Relaxed structures: MoSi2 on AlGaSb2(001)

The contact is strained to fit the semiconductor's face, in one or more orientations, and the learned potential PET-MAD chose the terminations. DFT then relaxed each cell, with the semiconductor's middle held.

A periodic cell with two interfaces (Al25Ga20Mo36Sb40Si70), relaxed in r2SCAN:
191
Lattice="4.3582 8.7165 0 -8.7165 4.3582 0 3.6685 -0.5041 41.4715" pbc="T T T"
Sb -6.537 4.358 0
Sb -2.179 4.358 0
Sb 2.179 4.358 0
Sb -2.179 8.716 0
Sb 2.179 8.716 0
Al -2.179 2.179 1.544
Al -6.537 6.537 1.544
Al -2.179 6.537 1.544
Al 2.179 6.537 1.544
Al -2.179 10.896 1.544
Sb 0 2.179 3.088
Sb -4.358 6.537 3.088
Sb 0 6.537 3.088
Sb -4.358 10.896 3.088
Sb 0 10.896 3.088
Ga -4.358 4.358 4.62
Ga 0 4.358 4.62
Ga -4.358 8.716 4.62
Ga 0 8.717 4.62
Ga 4.358 8.716 4.62
Sb -6.537 4.358 6.152
Sb -2.179 4.358 6.152
Sb 2.179 4.358 6.152
Sb -2.179 8.716 6.152
Sb 2.179 8.716 6.152
Al -2.171 2.175 7.722
Al -6.568 6.537 7.718
Al 2.184 6.54 7.673
Al -2.229 6.553 7.676
Al -2.138 10.882 7.681
Sb -0.029 6.503 9.155
Sb -4.329 10.957 9.178
Sb -0.013 2.167 9.324
Sb -4.385 6.601 9.261
Sb 0.008 10.827 9.276
Ga -4.352 4.361 10.694
Ga -0.047 4.405 10.781
Ga 0.029 8.573 10.785
Ga -4.388 8.854 10.759
Ga 4.365 8.675 10.852
Sb -2.193 8.696 12.248
Sb -2.268 4.325 12.326
Sb 2.08 4.805 12.302
Sb -6.437 4.461 12.355
Sb 2.237 8.304 12.403
Al -1.989 1.914 13.68
Al 2.08 2.533 13.703
Al -3.094 6.579 13.697
Al -1.409 10.87 13.673
Al 1.406 5.109 15.013
Si -0.031 2.23 15.196
Si 2.759 7.914 15.176
Si -4.568 8.034 15.212
Si 0.076 9.422 15.197
Si -2.99 3.651 15.314
Si -5.89 4.984 15.306
Si -1.343 6.454 15.311
Si -3.113 10.897 15.316
Mo 2.102 2.843 16.424
Mo -3.724 5.804 16.438
Mo 2.136 10.169 16.418
Mo -0.786 11.563 16.448
Mo -0.792 4.328 16.509
Mo 3.548 5.798 16.502
Mo 0.678 7.293 16.49
Mo -2.25 8.684 16.488
Mo 4.965 8.699 16.457
Si -0.073 2.159 17.738
Si 1.375 5.06 17.716
Si -1.538 6.524 17.748
Si -4.428 7.985 17.728
Si -0.064 9.406 17.73
Si -2.988 10.858 17.746
Si -2.968 3.618 17.762
Si -5.887 5.071 17.755
Si 2.824 7.981 17.754
Si -3.708 5.792 19.05
Si -2.253 8.697 19.041
Si 5.009 8.691 19.046
Si -0.805 11.599 19.05
Si 2.104 2.889 19.056
Si -0.792 4.343 19.053
Si 3.547 5.787 19.056
Si 0.657 7.24 19.058
Si 2.103 10.152 19.06
Mo -0.076 2.158 20.335
Mo -2.981 3.611 20.335
Mo -5.889 5.062 20.329
Mo 1.376 5.064 20.334
Mo -1.525 6.517 20.335
Mo -4.433 7.965 20.332
Mo 2.833 7.974 20.341
Mo -0.075 9.428 20.33
Mo -2.982 10.876 20.331
Si 2.103 2.885 21.611
Si -0.807 4.338 21.615
Si -3.706 5.791 21.614
Si 3.558 5.791 21.608
Si 0.648 7.245 21.614
Si -2.254 8.694 21.61
Si 5.009 8.696 21.612
Si 2.104 10.15 21.617
Si -0.8 11.601 21.61
Si -0.078 2.161 22.958
Si -2.982 3.613 22.962
Si -5.887 5.064 22.955
Si 1.372 5.064 22.954
Si -1.53 6.519 22.959
Si -4.432 7.965 22.952
Si 2.828 7.973 22.957
Si -0.078 9.422 22.957
Si -2.977 10.875 22.951
Mo 2.1 2.885 24.219
Mo -0.809 4.34 24.237
Mo -3.706 5.789 24.233
Mo 3.558 5.789 24.216
Mo 0.646 7.248 24.228
Mo -2.254 8.692 24.226
Mo 5.01 8.701 24.218
Mo 2.098 10.153 24.237
Mo -0.8 11.599 24.232
Si -0.072 2.154 25.524
Si -2.986 3.626 25.53
Si -5.886 5.075 25.515
Si 1.372 5.072 25.499
Si -1.547 6.514 25.536
Si -4.431 7.948 25.508
Si 2.835 7.974 25.504
Si -0.072 9.42 25.529
Si -2.98 10.874 25.494
Si 2.099 2.902 26.827
Si -0.798 4.324 26.838
Si 3.568 5.755 26.776
Si 0.622 7.242 26.822
Si -2.244 8.687 26.834
Si 5.021 8.7 26.829
Si 2.121 10.183 26.836
Si -0.8 11.635 26.818
Si -3.723 5.768 26.898
Mo 2.752 0.716 28.056
Mo -0.038 2.175 28.078
Mo 4.264 3.631 28.069
Mo 1.367 5.101 28.105
Mo -1.53 6.53 28.102
Mo 5.764 6.491 28.102
Mo 2.885 7.924 28.056
Mo -0.076 9.416 28.096
Mo -2.996 3.601 28.193
Si -0.812 4.34 29.331
Si 3.572 5.765 29.275
Si 0.696 7.298 29.308
Si 2.212 9.932 29.268
Si -0.859 11.742 29.282
Si 2.193 3.075 29.36
Si 4.992 8.479 29.409
Si -2.325 8.634 29.364
Al -3.826 5.821 29.624
Al 1.243 5.345 30.804
Al 5.918 6.249 30.801
Al -2.915 2.805 30.878
Al 1.451 1.444 30.998
Sb -1.016 5.982 32.108
Sb 3.831 1.575 32.196
Sb 3.573 5.971 32.161
Sb -0.795 1.838 32.344
Sb -0.602 10.461 32.289
Ga 3.694 3.78 33.737
Ga -0.664 8.12 33.72
Ga 3.612 8.252 33.734
Ga -5.033 3.872 33.84
Ga -0.691 3.997 33.851
Sb -2.869 3.854 35.319
Sb 1.489 3.854 35.319
Sb -2.869 8.212 35.319
Sb 1.489 8.212 35.319
Sb 5.848 8.212 35.319
Al 1.489 1.675 36.864
Al -2.869 6.033 36.864
Al 1.489 6.033 36.864
Al 5.848 6.033 36.864
Al 1.489 10.391 36.864
Sb -0.69 1.675 38.408
Sb 3.669 1.675 38.408
Sb -0.69 6.033 38.408
Sb 3.669 6.033 38.408
Sb -0.69 10.391 38.408
Ga -5.048 3.854 39.94
Ga -0.69 3.854 39.94
Ga 3.669 3.854 39.94
Ga -0.69 8.212 39.94
Ga 3.669 8.212 39.94

A periodic cell with two interfaces (Al10Ga8Mo16Sb17Si29), relaxed in r2SCAN:
80
Lattice="4.3582 4.3582 0 -4.3582 4.3582 0 2.1287 0.1475 41.5532" pbc="T T T"
Sb -2.179 4.358 0
Sb 2.179 4.358 0
Al 2.179 2.179 1.544
Al 2.179 6.537 1.544
Sb 0 2.179 3.088
Sb 0 6.537 3.088
Ga 0 4.358 4.62
Ga 4.358 4.358 4.62
Sb -2.179 4.358 6.152
Sb 2.179 4.358 6.152
Al 2.18 2.188 7.681
Al 2.175 6.529 7.711
Sb 0.021 2.2 9.232
Sb -0.025 6.559 9.241
Ga -0.053 4.379 10.777
Ga 4.404 4.39 10.78
Sb 2.173 4.489 12.173
Sb -2.184 4.013 12.356
Al 2.238 2.135 13.383
Al 2.162 4.538 14.815
Si 0.016 2.234 14.942
Si -0.006 6.586 14.927
Si -2.187 4.388 15.04
Mo 2.179 2.233 16.259
Mo -0.025 4.415 16.343
Mo 4.368 4.418 16.335
Mo 2.174 6.623 16.428
Si 0.018 2.241 17.608
Si -2.186 4.446 17.639
Si 2.173 4.407 17.581
Si -0.025 6.601 17.608
Si 2.175 2.252 18.976
Si 0.001 4.423 18.97
Si 4.346 4.422 18.97
Si 2.175 6.596 18.972
Mo 0 2.244 20.293
Mo -2.184 4.427 20.279
Mo 2.174 4.419 20.28
Mo -0.01 6.602 20.297
Si 2.173 2.244 21.606
Si -0.005 4.421 21.604
Si 4.354 4.424 21.606
Si 2.177 6.601 21.602
Si -0.005 2.245 22.966
Si -2.183 4.421 22.963
Si 2.172 4.424 22.964
Si -0.004 6.601 22.959
Mo 2.18 2.243 24.273
Mo -0.006 4.428 24.274
Mo 4.354 4.419 24.264
Mo 2.169 6.603 24.273
Si -0.011 2.249 25.593
Si -2.185 4.411 25.597
Si 2.171 4.428 25.598
Si 0.005 6.604 25.585
Si 2.204 2.227 26.924
Si 4.348 4.412 26.938
Si -0.017 4.457 26.946
Si 2.158 6.594 26.985
Mo 0.029 2.251 28.136
Mo -2.187 4.428 28.226
Mo 2.156 4.39 28.186
Mo -0.023 6.626 28.344
Si 2.136 2.215 29.559
Si 4.326 4.56 29.629
Al 2.277 6.546 29.757
Sb -0.015 4.406 30.164
Al -0.054 7.17 31.288
Sb 1.89 2.307 32.3
Sb 2.307 6.671 32.43
Ga -2.211 4.526 33.868
Ga 2.111 4.464 33.868
Sb -0.05 4.506 35.401
Sb 4.308 4.506 35.401
Al -0.05 2.327 36.945
Al -0.05 6.685 36.945
Sb 2.129 2.327 38.489
Sb 2.129 6.685 38.489
Ga -2.23 4.506 40.021
Ga 2.129 4.506 40.021
